Relaxed structures from a DFT study of Be on Ga's site at the Ga core of the 30° Shockley partial in GaAs (F-43m)

They can include metastable forms and reference structures, such as a clean host or a free molecule. Learned potentials proposed many of the starting structures, and made any amorphous part.

The defect in the dipole's cell (As288BeGa287, charge -1), relaxed in r2SCAN:
576
Lattice="21.4436 -19.6645 0.9696 20.3312 19.6645 -0.8532 0 0 16.0337" pbc="T T T"
As 12.495 9.417 -0.36
Ga 28.724 10.221 -0.287
As 17.196 6.137 -0.183
As 24.153 6.12 -0.152
Ga 19.518 6.944 -0.151
Ga 26.46 6.932 -0.206
As 19.488 9.397 -0.163
As 26.427 9.385 -0.21
Ga 14.828 10.235 -0.233
Ga 21.805 10.208 -0.158
As 14.846 12.69 -0.204
Ga 24.112 13.477 -0.151
As 21.915 2.85 -0.072
Ga 17.262 3.686 -0.118
Ga 24.222 3.667 -0.098
As 21.803 12.662 -0.122
Ga 17.176 13.496 -0.132
As 24.134 15.932 -0.076
Ga 22.029 0.397 0.046
As 17.238 15.948 -0.048
Ga 19.565 16.774 -0.02
As 12.969 -0.454 0.142
Ga 15.215 0.417 0.053
Ga 26.874 -2.863 0.237
Ga 12.987 -2.916 0.288
As 29.311 -6.92 0.401
As 31.782 -3.534 0.408
Ga 10.729 -6.306 0.47
Ga 31.636 -6.001 0.493
As 10.757 -3.896 0.476
As 8.392 -7.009 0.595
Ga 6.096 -2.9 0.72
Be 34.025 -2.813 0.865
As 6.138 -0.425 0.86
Ga 3.899 0.443 0.966
As 41.219 -0.426 1.099
Ga 38.922 0.397 1.158
As 4.218 2.886 1.204
As 34.166 -0.522 1.284
Ga 6.579 3.692 1.266
As 6.637 6.149 1.368
Ga 34.49 3.741 1.504
As 34.525 6.185 1.536
Ga 8.982 6.941 1.556
Ga 11.33 10.278 1.614
As 11.427 2.813 1.683
As 32.198 2.969 1.67
As 13.689 6.137 1.721
Ga 29.912 6.989 1.671
As 29.892 9.431 1.694
As 9.582 -0.62 1.764
Ga 13.743 3.681 1.798
Ga 27.686 3.672 1.848
As 27.624 6.13 1.789
Ga 16.018 6.955 1.806
As 15.999 9.409 1.784
As 22.962 9.388 1.842
Ga 18.325 10.219 1.838
Ga 25.271 10.2 1.803
As 25.262 12.652 1.835
As 18.434 2.859 1.911
As 25.386 2.852 1.909
Ga 20.748 3.671 1.92
As 20.681 6.123 1.862
Ga 22.994 6.935 1.853
As 18.336 12.673 1.874
Ga 20.654 13.488 1.893
As 23.223 -0.421 2.048
As 30.058 -0.414 1.955
Ga 25.528 0.397 2.008
As 20.704 15.943 1.975
Ga 23.018 16.774 1.958
As 16.278 -0.413 2.114
Ga 11.765 0.4 2.075
Ga 18.577 0.41 2.069
As 18.727 -16.798 2.209
Ga 21.034 -15.962 2.175
As 21.046 -3.685 2.19
Ga 16.41 -2.867 2.217
Ga 23.361 -2.872 2.191
As 21.104 -13.505 2.251
Ga 16.495 -12.673 2.312
Ga 23.423 -12.684 2.261
As 16.501 -10.221 2.335
As 23.449 -10.227 2.289
Ga 18.809 -9.406 2.291
Ga 25.775 -9.41 2.331
As 18.789 -6.953 2.274
As 25.771 -6.955 2.305
Ga 21.102 -6.138 2.257
As 14.116 -3.703 2.307
As 28.074 -3.675 2.278
Ga 30.415 -2.835 2.281
Ga 32.222 0.609 2.333
Ga 14.155 -6.158 2.352
Ga 28.1 -6.129 2.372
Ga 9.555 -3.009 2.408
As 30.452 -10.249 2.482
Ga 11.876 -9.444 2.466
As 11.861 -6.999 2.495
As 32.801 -6.917 2.525
Ga 7.233 -6.202 2.615
Ga 35.134 -6.081 2.749
As 7.249 -3.756 2.669
As 35.126 -3.631 2.718
Ga 7.492 0.417 2.746
Ga 37.487 -2.903 2.923
As 2.83 -0.425 2.975
Ga 0.542 0.417 3.034
As 37.783 -0.447 3.145
Ga 35.486 0.335 3.204
As 7.795 2.831 3.259
As 35.613 2.836 3.452
Ga 10.169 3.594 3.608
As 10.164 6.079 3.593
Ga 33.379 6.983 3.56
As 12.494 9.416 3.646
Ga 31.093 3.827 3.68
As 31.053 6.248 3.676
Ga 12.493 6.943 3.698
Ga 28.738 10.22 3.718
As 14.927 2.858 3.846
As 28.845 2.854 3.839
As 17.19 6.129 3.826
Ga 26.468 6.944 3.799
As 19.489 9.395 3.844
As 26.433 9.397 3.797
Ga 14.824 10.241 3.772
As 14.839 12.701 3.794
As 21.92 2.853 3.934
Ga 17.255 3.676 3.895
Ga 24.224 3.667 3.908
As 24.161 6.122 3.854
Ga 19.513 6.941 3.859
Ga 21.807 10.21 3.851
As 21.815 12.667 3.884
Ga 17.171 13.495 3.881
Ga 24.128 13.486 3.857
As 24.178 15.946 3.929
Ga 22.065 0.401 4.042
Ga 28.927 0.37 3.974
As 17.215 15.949 3.959
Ga 19.543 16.773 3.988
As 19.768 -0.417 4.064
As 26.635 -0.425 4.056
Ga 15.057 0.413 4.087
As 22.181 -16.785 4.173
Ga 17.568 -15.974 4.228
Ga 24.508 -15.952 4.184
As 17.578 -3.689 4.218
As 24.54 -3.691 4.218
Ga 19.881 -2.869 4.185
Ga 26.865 -2.869 4.246
As 12.732 -0.433 4.198
As 17.636 -13.511 4.298
As 24.582 -13.497 4.268
Ga 19.945 -12.687 4.263
Ga 26.914 -12.681 4.331
As 19.964 -10.228 4.292
Ga 22.28 -9.411 4.289
As 15.327 -6.964 4.341
As 22.267 -6.956 4.27
Ga 17.631 -6.142 4.279
Ga 24.59 -6.144 4.293
Ga 12.939 -2.883 4.3
As 13.049 -10.244 4.438
As 26.951 -10.221 4.35
Ga 15.348 -9.414 4.351
As 29.303 -6.929 4.406
As 31.666 -3.58 4.394
Ga 29.286 -9.399 4.458
Ga 10.67 -6.143 4.487
Ga 31.637 -6.057 4.491
As 10.636 -3.662 4.5
As 8.383 -6.995 4.604
Ga 6.165 -2.902 4.722
Ga 34.067 -2.859 4.8
As 6.414 -0.437 4.817
Ga 32.268 0.633 4.827
Ga 4.086 0.417 4.938
As 41.147 -0.426 5.128
Ga 38.853 0.408 5.195
As 4.247 2.874 5.202
As 34.389 -0.443 5.266
Ga 6.594 3.68 5.26
As 6.646 6.141 5.365
Ga 34.513 3.739 5.475
As 34.534 6.184 5.542
As 32.232 2.958 5.631
Ga 8.986 6.937 5.558
Ga 11.33 10.266 5.624
As 11.385 2.79 5.714
As 13.677 6.12 5.734
Ga 29.907 6.996 5.706
As 29.891 9.436 5.712
Ga 13.723 3.657 5.815
Ga 27.677 3.676 5.825
As 27.619 6.134 5.797
Ga 16.009 6.946 5.813
As 15.995 9.404 5.787
Ga 18.323 10.212 5.844
Ga 25.27 10.195 5.813
As 25.256 12.646 5.849
As 30.254 -0.354 5.945
As 18.439 2.859 5.917
As 25.379 2.851 5.919
Ga 20.752 3.671 5.927
As 20.683 6.123 5.869
Ga 22.996 6.933 5.858
As 22.96 9.386 5.85
As 18.34 12.667 5.877
Ga 20.658 13.488 5.896
Ga 23.024 16.78 5.949
Ga 18.596 0.41 6.041
Ga 25.49 0.396 6.046
As 20.707 15.944 5.97
As 16.303 -0.419 6.061
As 23.197 -0.424 6.075
As 18.711 -16.791 6.219
Ga 21.025 -15.959 6.187
As 21.044 -3.687 6.204
Ga 16.412 -2.872 6.21
Ga 23.358 -2.875 6.202
As 21.099 -13.502 6.261
Ga 16.501 -12.672 6.317
Ga 23.418 -12.677 6.271
As 16.502 -10.22 6.347
As 23.449 -10.221 6.297
Ga 18.81 -9.406 6.302
Ga 25.777 -9.405 6.342
As 18.787 -6.953 6.288
As 25.778 -6.947 6.314
Ga 14.16 -6.162 6.346
Ga 21.1 -6.14 6.269
As 14.119 -3.708 6.285
As 28.082 -3.659 6.288
Ga 30.413 -2.787 6.313
Ga 11.624 0.388 6.272
Ga 11.877 -9.447 6.441
As 11.864 -7.004 6.436
Ga 28.11 -6.12 6.382
As 30.452 -10.254 6.489
As 32.791 -6.927 6.544
Ga 7.226 -6.215 6.633
Ga 9.521 -3.008 6.626
As 7.223 -3.773 6.716
Ga 35.134 -6.139 6.774
As 35.17 -3.683 6.865
As 2.868 -0.417 6.914
Ga 7.348 0.437 6.948
Ga 37.52 -2.884 6.954
Ga 0.575 0.418 6.99
As 37.705 -0.422 7.202
As 9.515 -0.613 7.255
Ga 35.405 0.434 7.325
As 7.756 2.856 7.288
As 35.598 2.895 7.477
Ga 10.147 3.61 7.631
As 10.154 6.088 7.605
Ga 33.373 6.987 7.565
Ga 31.092 3.716 7.668
As 31.072 6.173 7.675
Ga 12.489 6.942 7.708
As 12.494 9.413 7.657
Ga 28.724 10.219 7.729
As 28.818 2.878 7.838
As 17.195 6.139 7.834
Ga 26.461 6.932 7.81
As 26.427 9.385 7.807
Ga 14.83 10.223 7.785
As 14.854 12.681 7.813
Ga 29.01 0.431 7.91
As 21.916 2.85 7.945
As 14.948 2.856 7.852
Ga 17.262 3.688 7.899
Ga 24.223 3.666 7.918
As 24.153 6.119 7.864
Ga 19.517 6.944 7.866
As 19.487 9.397 7.853
Ga 21.804 10.208 7.859
As 21.803 12.663 7.895
Ga 17.185 13.49 7.885
Ga 24.112 13.477 7.866
As 24.131 15.932 7.941
As 26.705 -0.413 8.033
As 17.246 15.944 7.971
Ga 19.575 16.775 7.998
As 19.726 -0.416 8.082
Ga 15.215 0.417 8.07
Ga 22.03 0.397 8.062
As 22.189 -16.785 8.172
Ga 17.575 -15.965 8.246
Ga 24.516 -15.955 8.182
As 17.563 -3.685 8.228
As 24.546 -3.685 8.226
Ga 19.869 -2.867 8.195
As 12.969 -0.454 8.159
As 17.636 -13.504 8.31
As 24.585 -13.499 8.268
Ga 19.946 -12.684 8.275
Ga 26.92 -12.692 8.333
As 19.967 -10.227 8.301
Ga 22.283 -9.409 8.299
As 22.272 -6.953 8.279
Ga 17.619 -6.139 8.29
Ga 24.595 -6.139 8.302
Ga 12.987 -2.916 8.305
Ga 26.869 -2.861 8.254
As 13.028 -10.225 8.446
As 26.951 -10.228 8.357
Ga 15.336 -9.414 8.36
As 15.312 -6.96 8.352
As 29.297 -6.934 8.418
As 31.644 -3.585 8.416
Ga 29.285 -9.406 8.467
Ga 10.729 -6.306 8.487
Ga 31.629 -6.064 8.512
As 10.756 -3.896 8.493
As 8.392 -7.01 8.612
Ga 6.094 -2.901 8.737
Ga 34.004 -2.811 8.879
As 6.137 -0.426 8.877
Ga 3.897 0.443 8.984
As 41.222 -0.425 9.116
Ga 38.929 0.406 9.177
As 4.217 2.886 9.221
As 34.166 -0.368 9.296
Ga 6.578 3.69 9.284
As 6.635 6.147 9.386
Ga 34.49 3.739 9.521
As 34.526 6.184 9.552
Ga 8.981 6.937 9.574
Ga 11.33 10.263 9.636
As 11.427 2.813 9.7
As 32.191 2.987 9.69
As 13.689 6.136 9.739
Ga 29.912 6.989 9.687
As 29.892 9.431 9.71
As 9.581 -0.62 9.781
Ga 13.743 3.681 9.815
As 27.624 6.129 9.806
Ga 16.017 6.955 9.824
As 15.998 9.411 9.807
Ga 25.271 10.2 9.82
As 18.434 2.859 9.927
As 25.386 2.851 9.927
Ga 20.748 3.671 9.937
Ga 27.686 3.67 9.866
As 20.681 6.123 9.878
Ga 22.994 6.935 9.869
As 22.962 9.388 9.859
Ga 18.325 10.218 9.856
As 18.336 12.672 9.894
As 25.262 12.652 9.851
Ga 20.655 13.489 9.911
As 30.046 -0.415 9.973
Ga 25.527 0.397 10.027
As 20.7 15.944 9.998
Ga 23.016 16.774 9.977
As 16.278 -0.414 10.13
As 23.223 -0.421 10.065
Ga 11.765 0.399 10.092
Ga 18.578 0.41 10.086
As 18.727 -16.792 10.226
Ga 21.037 -15.96 10.193
As 21.047 -3.685 10.208
Ga 16.41 -2.867 10.233
Ga 23.363 -2.873 10.211
As 21.104 -13.504 10.268
Ga 16.496 -12.673 10.329
Ga 23.423 -12.684 10.278
As 23.449 -10.227 10.306
Ga 18.809 -9.406 10.308
Ga 25.774 -9.412 10.349
As 18.789 -6.953 10.29
As 25.769 -6.956 10.323
Ga 21.102 -6.138 10.274
As 14.116 -3.704 10.324
As 28.059 -3.679 10.304
As 16.501 -10.221 10.352
Ga 14.155 -6.159 10.369
Ga 28.098 -6.134 10.398
Ga 9.554 -3.009 10.424
Ga 30.386 -2.828 10.354
Ga 32.175 0.646 10.4
As 30.45 -10.253 10.501
Ga 11.877 -9.445 10.483
As 11.861 -7 10.512
As 32.794 -6.929 10.555
Ga 7.233 -6.202 10.631
As 7.248 -3.757 10.685
Ga 35.138 -6.142 10.779
Ga 7.492 0.417 10.763
As 35.183 -3.688 10.876
Ga 37.539 -2.896 10.958
As 2.829 -0.425 10.994
Ga 0.541 0.418 11.056
As 37.79 -0.441 11.165
Ga 35.505 0.357 11.268
As 7.795 2.83 11.276
As 35.616 2.851 11.478
Ga 10.169 3.593 11.625
As 10.164 6.078 11.611
Ga 33.38 6.982 11.579
Ga 31.087 3.838 11.705
As 31.051 6.255 11.695
Ga 12.493 6.942 11.717
As 12.494 9.415 11.669
Ga 28.738 10.22 11.734
As 17.19 6.129 11.844
Ga 26.468 6.944 11.816
As 26.433 9.396 11.813
Ga 14.824 10.24 11.8
As 14.837 12.701 11.838
As 14.927 2.857 11.863
As 28.844 2.852 11.859
Ga 17.255 3.676 11.912
Ga 24.224 3.667 11.926
As 24.161 6.122 11.87
Ga 19.513 6.941 11.875
As 19.489 9.395 11.862
Ga 21.807 10.21 11.867
As 21.815 12.667 11.902
Ga 17.171 13.495 11.901
Ga 24.128 13.486 11.873
As 24.178 15.946 11.947
Ga 28.925 0.367 12.004
As 21.92 2.852 11.951
As 17.214 15.948 12.006
Ga 19.543 16.773 12.018
As 19.768 -0.417 12.081
As 26.633 -0.426 12.076
Ga 15.057 0.413 12.104
Ga 22.065 0.401 12.06
As 22.18 -16.784 12.191
Ga 17.575 -15.969 12.25
Ga 24.508 -15.952 12.202
As 17.578 -3.689 12.234
As 24.54 -3.691 12.239
Ga 19.881 -2.869 12.202
As 12.732 -0.433 12.215
As 17.638 -13.508 12.316
As 24.582 -13.497 12.286
Ga 19.946 -12.685 12.281
Ga 26.914 -12.681 12.349
As 19.964 -10.227 12.309
Ga 22.281 -9.41 12.307
As 22.267 -6.955 12.288
Ga 17.631 -6.142 12.296
Ga 24.589 -6.144 12.313
Ga 12.94 -2.883 12.316
Ga 26.865 -2.87 12.279
As 26.951 -10.221 12.368
Ga 15.348 -9.415 12.368
As 15.327 -6.965 12.357
As 29.302 -6.929 12.428
As 31.668 -3.579 12.432
As 13.049 -10.245 12.455
Ga 29.286 -9.399 12.478
Ga 10.67 -6.143 12.504
Ga 31.637 -6.057 12.526
As 10.636 -3.662 12.516
As 8.383 -6.995 12.62
Ga 6.165 -2.902 12.739
As 6.414 -0.437 12.834
Ga 34.06 -2.863 12.927
Ga 32.263 0.634 12.886
Ga 4.086 0.417 12.955
As 41.144 -0.425 13.148
Ga 38.85 0.406 13.23
As 4.247 2.874 13.219
As 34.389 -0.437 13.301
Ga 6.594 3.681 13.277
As 6.647 6.143 13.382
Ga 34.514 3.739 13.509
As 34.534 6.184 13.562
Ga 8.986 6.94 13.575
Ga 11.33 10.278 13.644
As 11.385 2.79 13.731
As 32.229 2.967 13.653
Ga 29.906 6.999 13.727
As 29.89 9.438 13.73
Ga 13.723 3.657 13.832
Ga 27.676 3.677 13.845
As 13.677 6.119 13.752
As 27.619 6.134 13.814
Ga 16.009 6.944 13.831
As 15.996 9.401 13.81
Ga 25.27 10.195 13.83
As 18.439 2.859 13.933
As 25.378 2.852 13.936
Ga 20.752 3.671 13.944
As 20.683 6.123 13.885
Ga 22.996 6.933 13.874
As 22.961 9.386 13.867
Ga 18.323 10.213 13.862
As 25.256 12.646 13.866
As 18.338 12.667 13.897
Ga 20.657 13.487 13.913
As 30.251 -0.371 13.97
As 20.711 15.943 13.992
Ga 23.025 16.78 13.968
As 16.303 -0.419 14.077
As 23.196 -0.424 14.093
Ga 18.596 0.409 14.058
Ga 25.49 0.397 14.067
As 18.71 -16.791 14.241
Ga 21.024 -15.959 14.206
As 21.042 -3.687 14.222
Ga 16.411 -2.872 14.227
Ga 23.356 -2.875 14.222
As 21.099 -13.502 14.279
Ga 16.502 -12.671 14.337
Ga 23.418 -12.676 14.289
As 23.45 -10.22 14.314
Ga 18.81 -9.406 14.319
As 18.787 -6.953 14.305
As 25.78 -6.945 14.331
Ga 21.1 -6.14 14.286
As 14.119 -3.708 14.302
As 28.1 -3.654 14.312
Ga 11.625 0.388 14.289
As 16.502 -10.22 14.365
Ga 25.778 -9.402 14.36
Ga 14.16 -6.162 14.363
Ga 28.111 -6.113 14.407
Ga 30.454 -2.807 14.399
As 30.454 -10.25 14.508
Ga 11.877 -9.447 14.458
As 11.864 -7.004 14.453
As 32.794 -6.917 14.571
Ga 9.521 -3.007 14.642
Ga 7.227 -6.215 14.65
As 7.223 -3.773 14.732
Ga 35.126 -6.083 14.806
As 2.868 -0.417 14.931
As 35.1 -3.641 15.02
Ga 37.463 -2.893 14.987
Ga 0.575 0.418 15.01
Ga 7.349 0.438 14.964
As 37.688 -0.427 15.222
As 9.515 -0.613 15.272
As 7.757 2.857 15.304
Ga 35.376 0.411 15.403
As 35.595 2.881 15.504
Ga 10.147 3.611 15.647
As 10.155 6.09 15.622
Ga 33.372 6.989 15.584
Ga 31.094 3.718 15.694
As 31.072 6.174 15.694
Ga 12.489 6.947 15.725
Ga 29.017 0.432 15.934
As 14.949 2.856 15.869
As 28.818 2.879 15.855
As 19.725 -0.415 16.099
As 26.709 -0.413 16.051
As 22.19 -16.785 16.19
Ga 24.517 -15.954 16.199
As 17.562 -3.684 16.245
As 24.547 -3.684 16.243
Ga 19.868 -2.867 16.212
Ga 17.568 -15.97 16.268
As 17.635 -13.508 16.328
As 24.587 -13.498 16.285
Ga 19.944 -12.686 16.293
As 19.967 -10.228 16.318
Ga 22.283 -9.409 16.316
As 22.272 -6.953 16.296
Ga 17.619 -6.139 16.307
Ga 24.595 -6.138 16.318
Ga 26.921 -12.688 16.35
As 26.956 -10.224 16.374
Ga 15.336 -9.413 16.377
As 15.312 -6.959 16.369
As 13.028 -10.223 16.463
Ga 29.29 -9.392 16.483
